Relaxed structures: GaSb/In0.4375Ga0.5625Sb on In0.0625Ga0.9375Sb(001)

Each layer is strained to the substrate's lattice, and an alloy is one quasirandom cell.

Bulk In0.4375Ga0.5625Sb, strained in its (001) plane (9 Ga, 7 In and 16 Sb atoms), relaxed in r2SCAN+rVV10:
32
Lattice="8.6762 0 0 0 8.6762 0 0 0 12.8832" pbc="T T T"
In 8.641 4.378 0.85
In 8.643 8.635 0.849
Ga 4.381 4.371 0.866
Ga 4.383 8.635 0.872
Sb 2.266 4.436 2.415
Sb 2.256 8.571 2.436
Sb 6.43 0.001 2.55
Sb 6.413 4.339 2.527
In 2.21 2.178 4.048
Ga 2.22 6.489 4.044
Ga 6.45 2.186 4.063
Ga 6.463 6.493 4.053
Sb 0.003 6.432 5.507
Sb 8.572 2.259 5.614
Sb 4.341 6.506 5.631
Sb 4.43 2.165 5.739
Ga 4.365 4.372 7.194
Ga 8.632 4.384 7.184
Ga 4.379 8.638 7.198
In 8.642 8.648 7.203
Sb 2.277 0.004 8.749
Sb 2.172 4.342 8.658
Sb 6.485 4.436 8.771
Sb 6.403 8.578 8.864
In 2.243 2.198 10.444
In 6.444 2.193 10.447
In 2.228 6.484 10.44
Ga 6.439 6.483 10.44
Sb 8.573 6.505 11.952
Sb 0.007 2.169 12.07
Sb 4.437 6.49 12.166
Sb 4.345 2.176 12.285

A superlattice of the two layers (38 Ga, 10 In and 48 Sb atoms), relaxed in r2SCAN:
96
Lattice="8.6762 0 0 0 8.6762 0 0 0 37.5788" pbc="T T T"
Ga 8.664 4.353 0.702
Ga 8.664 8.661 0.706
Ga 4.349 4.353 0.753
Ga 4.35 8.659 0.755
Sb 2.157 -0.001 2.241
Sb 2.156 4.339 2.24
Sb 6.519 4.358 2.267
Sb 6.519 8.656 2.269
Ga 2.162 2.17 3.77
Ga 6.515 2.169 3.771
Ga 2.161 6.507 3.772
Ga 6.514 6.507 3.806
Sb 0.001 2.169 5.303
Sb 4.338 2.17 5.293
Sb 0.007 6.507 5.316
Sb 4.33 6.507 5.305
Ga 0.003 0.002 6.831
Ga 4.336 0.003 6.828
Ga 0.003 4.336 6.83
Ga 4.336 4.336 6.828
Sb 2.167 0.002 8.354
Sb 6.51 0.001 8.351
Sb 2.167 4.337 8.353
Sb 6.51 4.338 8.35
Ga 2.165 2.17 9.875
Ga 6.513 2.17 9.875
Ga 2.166 6.507 9.875
Ga 6.512 6.507 9.876
Sb 0.003 2.171 11.41
Sb 4.337 2.171 11.382
Sb 0.002 6.506 11.414
Sb 4.338 6.507 11.388
Ga 0.003 0.003 12.94
Ga 4.337 0.004 12.9
Ga 0.004 4.336 12.946
Ga 4.337 4.335 12.904
Sb 2.195 0.004 14.448
Sb 6.485 0.01 14.435
Sb 6.483 4.33 14.442
Sb 2.197 4.336 14.456
Ga 6.469 6.512 15.94
Ga 2.214 2.166 15.986
Ga 6.466 2.166 15.98
Ga 2.213 6.512 15.974
Sb 0 2.167 17.419
Sb 8.661 6.509 17.386
Sb 4.343 2.159 17.59
Sb 4.363 6.517 17.552
Ga 4.362 4.354 19.091
In 8.652 4.353 19.127
Ga 4.364 8.658 19.136
In 8.653 8.661 19.133
Sb 2.276 4.415 20.684
Sb 2.258 8.593 20.721
Sb 6.42 0.006 20.803
Sb 6.397 4.337 20.764
In 2.209 2.182 22.343
Ga 6.44 2.19 22.32
Ga 2.223 6.486 22.298
Ga 6.459 6.492 22.302
Sb 0.001 6.432 23.761
Sb 8.558 2.262 23.881
Sb 4.343 6.504 23.89
Sb 4.435 2.166 24.015
Ga 8.627 4.387 25.446
Ga 4.365 4.374 25.461
Ga 4.383 8.634 25.464
In 8.64 8.646 25.468
Sb 2.169 4.343 26.921
Sb 2.279 0.003 27.016
Sb 6.484 4.436 27.037
Sb 6.402 8.576 27.134
In 2.248 2.202 28.712
In 6.445 2.195 28.717
In 2.228 6.481 28.708
Ga 6.433 6.478 28.706
Sb 8.568 6.502 30.214
Sb 0.009 2.171 30.338
Sb 4.437 6.481 30.439
Sb 4.348 2.184 30.564
Ga 4.385 4.374 32.048
In 8.639 4.381 32.001
Ga 4.387 8.631 32.018
In 8.64 8.63 31.993
Sb 2.252 4.449 33.582
Sb 2.258 8.556 33.568
Sb 6.433 4.342 33.711
Sb 6.429 8.67 33.698
In 2.194 2.161 35.165
Ga 6.468 2.166 35.226
Ga 2.204 6.505 35.216
Ga 6.478 6.508 35.234
Sb 0.006 6.513 36.722
Sb 8.597 2.163 36.784
Sb 4.337 6.507 36.791
Sb 4.405 2.166 36.854
